Relaxed structures: P63/mmc LiO(10-10) on Pmn21 Cu2CdGeS4(010)

2 cells of LiO(10-10) on 1 of Cu2CdGeS4(010), with [1-210] along [001]; the film is strained by +1.4% and +1.2% in the plane and −0.4% along its normal. The learned potential PET-MAD placed the film on the substrate, for up to three pairs of terminations. DFT then relaxed up to 6 Å on each side of the interface, with the rest of the substrate held and the rest of the film rigid, and the same atoms of each slab alone.

The interface (8 Cd, 16 Cu, 8 Ge, 48 Li, 48 O and 32 S atoms), relaxed in r2SCAN+rVV10:
160
Lattice="6.2783 0 0 0 7.665 0 0 0 56" pbc="T T F"
S 0.836 1.771 6.691
S 0.841 5.896 6.694
Cu 2.91 1.886 7.438
Cu 2.912 5.775 7.442
S 4.072 7.663 7.551
Ge 0.054 0 7.779
Cd 0.108 3.834 7.955
S 3.81 3.831 8.047
S 0.63 0.004 9.978
Cd 3.18 7.664 9.982
Ge 3.174 3.832 10.203
S 0.943 3.834 10.365
Cu 0.029 1.886 11.113
Cu 0.028 5.787 11.111
S 4.032 2.065 11.251
S 4.032 5.601 11.251
S 0.893 1.768 13.245
S 0.893 5.897 13.245
Cu 3.161 1.925 13.383
Cu 3.161 5.74 13.383
S 4.102 0 14.163
Ge 0.063 0 14.339
Cd 0.047 3.833 14.478
S 3.785 3.833 14.498
S 0.645 0 16.506
Cd 3.186 0 16.526
Ge 3.202 3.833 16.665
S 0.962 3.833 16.841
Cu 0.022 1.908 17.622
Cu 0.022 5.757 17.622
S 4.032 2.065 17.76
S 4.032 5.601 17.76
S 0.893 1.768 19.754
S 0.893 5.897 19.754
Cu 3.161 1.925 19.892
Cu 3.161 5.74 19.892
S 4.102 0 20.672
Ge 0.063 0 20.848
Cd 0.047 3.833 20.987
S 3.785 3.833 21.007
S 0.645 0 23.015
Cd 3.186 0 23.035
Ge 3.202 3.833 23.174
S 0.962 3.833 23.351
Cu 0.022 1.908 24.131
Cu 0.022 5.757 24.131
S 4.032 2.065 24.269
S 4.032 5.601 24.269
S 0.882 1.783 26.276
S 0.87 5.856 26.272
Cu 3.157 1.956 26.398
Cu 3.14 5.764 26.381
S 4.086 0.017 27.142
Ge 0.042 7.651 27.311
S 3.747 3.87 27.496
Cd 0.009 3.812 27.575
S 0.677 7.62 29.48
Cd 3.223 7.562 29.524
Ge 3.217 3.839 29.687
S 0.965 3.822 30.002
Cu 6.138 1.93 30.084
Cu 6.072 5.685 30.154
S 4.013 2.015 30.646
S 3.984 5.573 30.844
Li 0.981 3.07 32.796
Li 4.104 3.034 32.88
O 2.529 3.821 33.542
O 5.691 3.82 33.535
O 2.516 2.281 33.605
O 5.706 2.28 33.553
Li 0.968 1.133 34.53
Li 4.094 1.098 34.539
Li 0.967 5.015 34.52
Li 4.096 5.036 34.509
O 5.669 6.136 35.247
Li 2.53 3.071 35.347
Li 5.677 3.07 35.329
O 2.532 6.137 35.255
O 2.533 7.659 35.258
O 5.668 7.66 35.252
Li 0.959 6.903 36.146
O 0.96 2.306 36.222
O 4.108 2.305 36.209
O 0.962 3.837 36.209
O 4.106 3.837 36.199
Li 4.103 6.898 36.155
Li 2.53 1.136 37.086
Li 5.672 1.142 37.085
Li 2.53 5.01 37.081
Li 5.672 5.004 37.078
O 0.962 0.006 37.972
O 4.101 0.005 37.974
Li 0.962 3.073 37.989
Li 4.102 3.073 37.983
O 0.962 6.142 37.97
O 4.101 6.141 37.973
O 2.531 2.312 38.861
O 5.67 2.312 38.861
O 2.532 3.836 38.859
O 5.671 3.836 38.859
Li 2.532 6.906 38.867
Li 5.671 6.906 38.867
Li 0.963 1.159 39.762
Li 4.102 1.159 39.762
Li 0.962 4.989 39.756
Li 4.101 4.989 39.756
O 2.531 0.003 40.66
O 5.67 0.003 40.66
Li 2.532 3.074 40.651
Li 5.671 3.074 40.651
O 2.532 6.144 40.658
O 5.671 6.144 40.658
O 0.962 2.312 41.536
O 4.101 2.312 41.536
O 0.963 3.836 41.535
O 4.102 3.836 41.535
Li 0.962 6.906 41.543
Li 4.101 6.906 41.543
Li 2.532 1.159 42.438
Li 5.671 1.159 42.438
Li 2.532 4.989 42.432
Li 5.671 4.989 42.432
O 0.961 0.003 43.335
O 4.1 0.003 43.335
Li 0.962 3.074 43.327
Li 4.101 3.074 43.327
O 0.963 6.144 43.333
O 4.102 6.144 43.333
O 2.531 2.312 44.212
O 5.67 2.312 44.212
O 2.532 3.836 44.211
O 5.671 3.836 44.211
Li 2.532 6.906 44.219
Li 5.671 6.906 44.219
Li 0.96 1.187 45.1
Li 4.099 1.187 45.1
Li 0.962 4.962 45.094
Li 4.101 4.962 45.094
O 2.534 0.004 45.989
O 5.673 0.004 45.989
Li 2.532 3.073 46.031
Li 5.671 3.073 46.031
O 2.535 6.14 45.985
O 5.674 6.14 45.985
Li 0.965 6.905 46.847
Li 4.104 6.905 46.847
O 0.962 2.307 46.914
O 4.101 2.307 46.914
O 0.963 3.836 46.914
O 4.102 3.836 46.914
Li 2.529 4.952 47.648
Li 5.668 4.952 47.648
Li 2.529 1.192 47.657
Li 5.668 1.192 47.657
O 0.972 0.01 48.631
O 4.112 0.01 48.631
O 0.972 6.131 48.625
O 4.111 6.131 48.625
Li 2.542 6.901 49.326
Li 5.681 6.901 49.326

The strained slab of P63/mmc LiO(10-10) alone (48 Li and 48 O atoms), relaxed in r2SCAN+rVV10:
96
Lattice="6.2783 0 0 0 7.665 0 0 0 30.24" pbc="T T F"
Li 0.964 3.076 6.865
Li 4.103 3.076 6.865
O 2.533 2.303 7.565
O 5.673 2.303 7.565
O 2.534 3.85 7.565
O 5.673 3.85 7.564
Li 0.96 1.115 8.561
Li 4.099 1.115 8.561
Li 0.96 5.04 8.56
Li 4.099 5.04 8.56
O 2.529 0.007 9.289
O 5.669 0.007 9.288
O 2.53 6.149 9.288
O 5.669 6.148 9.288
Li 2.531 3.078 9.351
Li 5.67 3.078 9.351
O 0.961 2.313 10.229
O 4.1 2.313 10.229
O 0.961 3.844 10.228
O 4.101 3.844 10.228
Li 0.96 6.911 10.187
Li 4.099 6.911 10.187
Li 2.529 1.146 11.113
Li 5.668 1.146 11.113
Li 2.529 5.012 11.111
Li 5.668 5.012 11.111
O 0.96 0.012 11.999
O 4.099 0.012 11.999
Li 0.96 3.079 12.009
Li 4.099 3.079 12.009
O 0.96 6.147 11.998
O 4.099 6.147 11.998
O 2.529 2.318 12.881
O 5.668 2.318 12.881
O 2.53 3.843 12.88
O 5.669 3.843 12.88
Li 2.529 6.913 12.888
Li 5.668 6.913 12.888
Li 0.96 1.165 13.783
Li 4.099 1.165 13.783
Li 0.96 4.996 13.776
Li 4.099 4.996 13.776
O 2.528 0.01 14.68
O 5.667 0.01 14.68
Li 2.529 3.08 14.671
Li 5.668 3.08 14.671
O 2.53 6.151 14.678
O 5.669 6.151 14.678
O 0.959 2.318 15.557
O 4.098 2.318 15.557
O 0.96 3.843 15.556
O 4.099 3.843 15.556
Li 0.959 6.913 15.564
Li 4.098 6.913 15.564
Li 2.53 1.165 16.459
Li 5.669 1.165 16.459
Li 2.529 4.996 16.452
Li 5.668 4.996 16.452
Li 0.96 3.08 17.347
Li 4.099 3.08 17.347
O 0.959 0.01 17.356
O 4.098 0.01 17.356
O 0.96 6.151 17.354
O 4.099 6.151 17.354
O 2.529 2.318 18.233
O 5.668 2.318 18.233
O 2.53 3.843 18.231
O 5.669 3.843 18.231
Li 2.529 6.913 18.24
Li 5.668 6.913 18.24
Li 0.957 1.194 19.121
Li 4.096 1.194 19.121
Li 0.959 4.968 19.114
Li 4.098 4.968 19.114
O 2.531 0.011 20.009
O 5.671 0.011 20.009
O 2.533 6.146 20.005
O 5.672 6.146 20.005
Li 2.529 3.079 20.051
Li 5.668 3.079 20.051
O 0.959 2.313 20.935
O 4.098 2.313 20.935
O 0.96 3.843 20.934
O 4.099 3.843 20.934
Li 0.963 6.911 20.868
Li 4.102 6.911 20.868
Li 2.526 1.199 21.678
Li 5.666 1.199 21.678
Li 2.527 4.958 21.669
Li 5.666 4.958 21.669
O 0.969 6.138 22.645
O 4.108 6.138 22.645
O 0.97 0.016 22.652
O 4.109 0.016 22.652
Li 2.539 6.908 23.347
Li 5.678 6.908 23.347
